Relaxed structures from a DFT study of the aqueous cleavage of the Si-N bond of Si(NHSiH3)2F-NHSiH3 (a cluster model of silicon nitride) by HF with H3O⁺; 3 further explicit waters, its parts already together

They can include metastable forms and fragments. Learned potentials proposed many of the starting structures.

The reactants' complex (2 F, 22 H, 3 N, 4 O and 4 Si atoms, charge +1, singlet), relaxed in B3LYP-D4 in a continuum of water:
35
pbc="F F F"
F 0.661 2.235 1.661
Si -0.234 0.948 1.286
N -1.82 1.319 1.718
Si -3.216 0.28 1.864
N 0.351 -0.517 1.853
Si 0.111 -1.317 3.384
N -0.035 0.908 -0.517
Si -1.047 2.05 -1.527
F 1.711 -2.33 -0.02
O -0.619 -1.724 -1.295
O 2.782 -1.179 -1.781
O 2.719 1.425 -1.015
O 0.805 -1.192 -3.599
H -2.002 2.311 1.897
H -2.771 -1.089 1.518
H -4.284 0.717 0.933
H -3.751 0.306 3.247
H 0.948 -1.047 1.2
H -0.889 -0.534 4.144
H 1.376 -1.39 4.155
H -0.385 -2.696 3.16
H 0.978 1.066 -0.745
H -0.98 3.367 -0.868
H -2.408 1.487 -1.538
H -0.423 2.051 -2.863
H 2.232 -1.796 -0.831
H 0.072 -2.18 -0.768
H -0.252 -0.073 -0.842
H -1.47 -2.103 -1.026
H 2.117 -1.168 -2.527
H 2.867 -0.231 -1.504
H 2.923 2.089 -1.693
H 3.218 1.697 -0.228
H 0.125 -1.392 -2.918
H 0.59 -0.3 -3.916

The products' complex (2 F, 22 H, 3 N, 4 O and 4 Si atoms, charge +1, singlet), relaxed in B3LYP-D4 in a continuum of water:
35
pbc="F F F"
F -0.004 -0.388 -1.596
Si 0.879 -1.349 -0.603
N 2.284 0.02 -0.701
Si 3.208 0.13 -2.255
N 0.673 -1.123 1.097
Si -0.192 -2.211 2.157
N -1.027 1.463 0.842
Si -1.588 2.358 2.321
F -0.377 -2.526 -0.626
O -3.213 0.8 -0.735
O 1.965 -2.379 -1.319
O 1.057 2.704 -0.62
O -3.023 -1.905 -1.091
H 2.957 -0.131 0.062
H 4.32 -0.835 -2.194
H 3.728 1.513 -2.342
H 2.283 -0.141 -3.369
H -3.166 -0.178 -0.889
H -1.656 -2.124 1.943
H 0.113 -1.77 3.542
H 0.227 -3.627 2.008
H -0.548 0.567 1.062
H -0.38 2.645 3.119
H -2.522 1.455 3.018
H -2.244 3.583 1.828
H 1.635 -3.268 -1.519
H -2.097 -2.162 -0.905
H 1.862 0.949 -0.516
H -1.831 1.222 0.2
H 1.526 3.445 -0.204
H -3.553 -2.391 -0.442
H 1.371 -0.558 1.582
H -3.192 1.196 -1.619
H 0.858 3.005 -1.521
H -0.333 2.011 0.283

An intermediate (2 F, 22 H, 3 N, 4 O and 4 Si atoms, charge +1, singlet), relaxed in B3LYP-D4 in a continuum of water:
35
pbc="F F F"
F 1.66 -1.851 -0.033
Si 0.373 -0.777 -0.286
N 1.43 0.176 -1.617
Si 3.219 -0.1 -1.617
N -0.737 -1.81 0.937
Si 0.099 -2.978 2.038
N -1.1 0.441 -0.594
Si -2.356 0.03 -1.824
F -0.211 -1.755 -1.546
O 0.378 2.866 1.565
O -2.222 0.424 2.098
O 0.884 0.268 0.977
O 0.433 2.895 -1.167
H 1.251 1.192 -1.523
H 3.792 0.912 -2.531
H 3.718 0.106 -0.246
H 3.474 -1.458 -2.129
H -1.284 -1.145 1.516
H 0.583 -4.109 1.228
H 1.178 -2.26 2.739
H -0.925 -3.436 3.004
H -0.7 1.37 -0.832
H -1.712 -0.013 -3.149
H -2.979 -1.25 -1.44
H -3.353 1.122 -1.771
H -1.564 0.608 0.32
H -1.825 0.988 2.78
H 1.067 -0.061 -2.549
H -0.521 2.936 1.921
H 1.684 -0.013 1.441
H 0.524 1.895 1.428
H -1.443 -2.327 0.397
H -3.169 0.4 2.302
H -0.032 3.606 -1.632
H 0.385 3.109 -0.203

An intermediate (2 F, 22 H, 3 N, 4 O and 4 Si atoms, charge +1, singlet), relaxed in B3LYP-D4 in a continuum of water:
35
pbc="F F F"
F 0.002 -1.647 -1.03
Si 0.729 -0.504 0
N 2.3 -1.07 -0.325
Si 3.815 -0.475 0.296
N -0.377 -1.08 1.365
Si 0.291 -1.104 3.065
N -0.036 0.84 -1.004
Si 0.897 1.356 -2.482
F 1.316 0.676 1.077
O -0.814 2.97 0.776
O -2.624 -2.528 -1.353
O -2.798 0.192 -1.384
O -2.46 0.74 1.317
H 2.368 -1.86 -0.966
H 3.916 -0.61 1.769
H 4.04 0.948 -0.056
H 4.877 -1.298 -0.334
H -0.782 -1.994 1.126
H 0.151 0.255 3.611
H 1.69 -1.56 2.991
H -0.554 -2.071 3.795
H -1.002 0.56 -1.298
H 2.18 1.896 -1.998
H 0.073 2.386 -3.143
H 1.069 0.156 -3.32
H -2.786 -3.033 -2.165
H -0.179 3.292 1.435
H -0.192 1.677 -0.399
H -1.229 3.768 0.412
H -1.654 -2.44 -1.297
H -2.883 -0.788 -1.479
H -2.759 0.591 0.391
H -3.398 0.586 -2.035
H -1.97 1.589 1.268
H -1.215 -0.416 1.374

An intermediate (2 F, 22 H, 3 N, 4 O and 4 Si atoms, charge +1, singlet), relaxed in B3LYP-D4 in a continuum of water:
35
pbc="F F F"
F -0.876 0.362 0.827
Si 0.386 0.544 -0.282
N 1.05 -1.237 0.145
Si 2.617 -1.329 1.035
N -0.445 2.205 -0.946
Si -2.133 2.598 -0.429
N 1.416 1.36 0.906
Si 1.034 1.854 2.508
F 1.509 0.652 -1.529
O -1.002 -2.767 1.614
O -2.444 -2.038 -0.615
O -0.75 -0.29 -1.51
O 0.283 -1.362 -3.679
H 1.129 -1.779 -0.724
H 2.398 -0.976 2.448
H 3.028 -2.753 0.949
H 3.625 -0.492 0.363
H -0.406 2.178 -1.973
H -3.003 1.456 -0.76
H -2.543 3.794 -1.201
H -2.109 2.905 1.011
H 2.267 1.772 0.527
H -0.009 2.914 2.589
H 0.556 0.723 3.344
H 2.27 2.402 3.127
H -3.292 -1.644 -0.358
H -2.032 -2.347 0.228
H 0.329 -1.745 0.693
H -1.299 -2.413 2.468
H -1.441 -0.946 -1.158
H -0.851 -3.713 1.772
H 0.181 2.976 -0.684
H -0.251 -1.203 -4.474
H -0.344 -0.671 -2.347
H 1.154 -0.987 -3.886

An intermediate (2 F, 22 H, 3 N, 4 O and 4 Si atoms, charge +1, singlet), relaxed in B3LYP-D4 in a continuum of water:
35
pbc="F F F"
F -1.341 -1.733 0.015
Si -0.46 -0.51 0.819
N -0.462 -1.401 2.284
Si -1.343 -2.85 2.644
N -1.584 0.726 0.293
Si -1.769 2.274 1.101
N 0.949 -0.878 -0.366
Si 2.084 -2.203 0.169
F 0.561 0.717 1.504
O 2.317 2.434 0.264
O -0.211 -1.135 -3.057
O -0.857 1.285 -2.296
O 1.277 2.593 -2.213
H 0.032 -0.978 3.068
H -2.804 -2.704 2.421
H -1.117 -3.143 4.083
H -0.88 -4.018 1.853
H -2.479 0.328 -0.003
H -3.078 2.821 0.669
H -1.766 2.156 2.58
H -0.698 3.208 0.688
H 1.502 -0.026 -0.535
H 3.085 -2.34 -0.909
H 1.272 -3.42 0.324
H 2.696 -1.752 1.431
H 1.692 1.909 0.805
H 0.556 -1.126 -1.296
H 2.374 3.296 0.705
H 1.659 2.574 -1.292
H -0.962 -1.734 -3.203
H 0.358 -1.235 -3.838
H -0.637 0.381 -2.693
H -1.133 1.107 -1.332
H 1.132 3.529 -2.422
H 0.036 1.848 -2.263

An intermediate (2 F, 22 H, 3 N, 4 O and 4 Si atoms, charge +1, singlet), relaxed in B3LYP-D4 in a continuum of water:
35
pbc="F F F"
F -0.625 0.347 2.364
Si -0.938 0.364 0.693
N -1.119 -1.38 0.644
Si -1.933 -2.228 -0.661
N 0.806 0.999 0.445
Si 0.996 2.805 0.565
N -2.152 1.57 0.83
Si -3.124 2.271 -0.423
F -1.104 0.403 -1.046
O 2.325 -2.288 -1.602
O 2.645 -0.572 2.13
O 1.422 -2.415 0.739
O 1.302 0.096 -2.33
H -1.328 -1.772 1.565
H -1.052 -2.334 -1.845
H -2.217 -3.595 -0.155
H -3.215 -1.599 -1.058
H 1.437 0.552 1.137
H 2.441 3.073 0.416
H 0.218 3.392 -0.539
H 0.503 3.211 1.892
H -2.372 1.87 1.778
H -3.93 1.267 -1.163
H -4.058 3.217 0.242
H -2.326 3.031 -1.417
H 1.59 0.61 -3.1
H 1.979 -3.003 -2.16
H 3.599 -0.471 1.977
H 1.163 0.705 -0.483
H 1.81 -2.388 -0.238
H 2.541 -0.638 3.093
H 1.957 -1.768 1.306
H 0.477 -2.037 0.691
H 1.953 -1.447 -1.975
H 0.328 0.152 -2.315

An intermediate (2 F, 22 H, 3 N, 4 O and 4 Si atoms, charge +1, singlet), relaxed in B3LYP-D4 in a continuum of water:
35
pbc="F F F"
F -0.56 0.337 2.347
Si -0.889 0.316 0.691
N -1.098 -1.519 0.811
Si -2.096 -2.385 -0.443
N 0.828 0.923 0.389
Si 1.05 2.729 0.501
N -2.174 1.429 0.794
Si -3.161 2.068 -0.488
F -1.076 0.156 -0.997
O 1.843 -2.242 -1.956
O 2.695 -0.421 2.095
O 1.435 -2.541 0.741
O 1.855 0.521 -2.264
H -1.435 -1.747 1.756
H -1.266 -2.542 -1.648
H -2.41 -3.698 0.159
H -3.324 -1.604 -0.674
H 1.495 0.477 1.058
H 2.493 2.969 0.309
H 0.242 3.319 -0.581
H 0.593 3.144 1.839
H -2.395 1.767 1.73
H -3.949 1.017 -1.177
H -4.099 3.03 0.143
H -2.358 2.785 -1.508
H 2.734 0.9 -2.425
H 1.023 -2.569 -2.358
H 3.64 -0.238 1.968
H 1.157 0.655 -0.563
H 1.657 -2.435 -0.218
H 2.555 -0.385 3.055
H 1.977 -1.874 1.215
H -0.112 -1.944 0.8
H 1.836 -1.272 -2.128
H 1.294 0.873 -2.973

An intermediate (2 F, 22 H, 3 N, 4 O and 4 Si atoms, charge +1, singlet), relaxed in B3LYP-D4 in a continuum of water:
35
pbc="F F F"
F 1.418 -2.491 -0.295
Si 0.457 -1.088 -0.514
N 1.745 -0.594 -1.944
Si 2.879 0.763 -1.6
N -0.71 -1.82 0.897
Si -1.98 -3.007 0.434
N -0.524 0.369 -0.766
Si -1.706 0.659 -1.969
F -0.45 -1.925 -1.697
O 0.52 1.357 2.328
O -1.941 0.458 2.456
O 1.449 -0.263 0.702
O 0.474 3.585 0.991
H 1.193 -0.378 -2.783
H 3.524 1.112 -2.889
H 2.119 1.92 -1.101
H 3.901 0.282 -0.652
H -0.101 -2.244 1.606
H -2.958 -2.335 -0.437
H -1.337 -4.168 -0.208
H -2.641 -3.437 1.69
H -0.288 1.186 -0.21
H -1.201 0.455 -3.359
H -2.928 -0.181 -1.848
H -2.133 2.082 -1.857
H -2.327 0.299 3.333
H -2.588 1.006 1.984
H 2.279 -1.435 -2.196
H 0.513 2.252 1.847
H 2.115 -0.831 1.115
H 0.949 0.653 1.646
H -1.158 -1.023 1.379
H 1.019 4.299 1.362
H -0.442 1.074 2.441
H 0.858 3.405 0.117
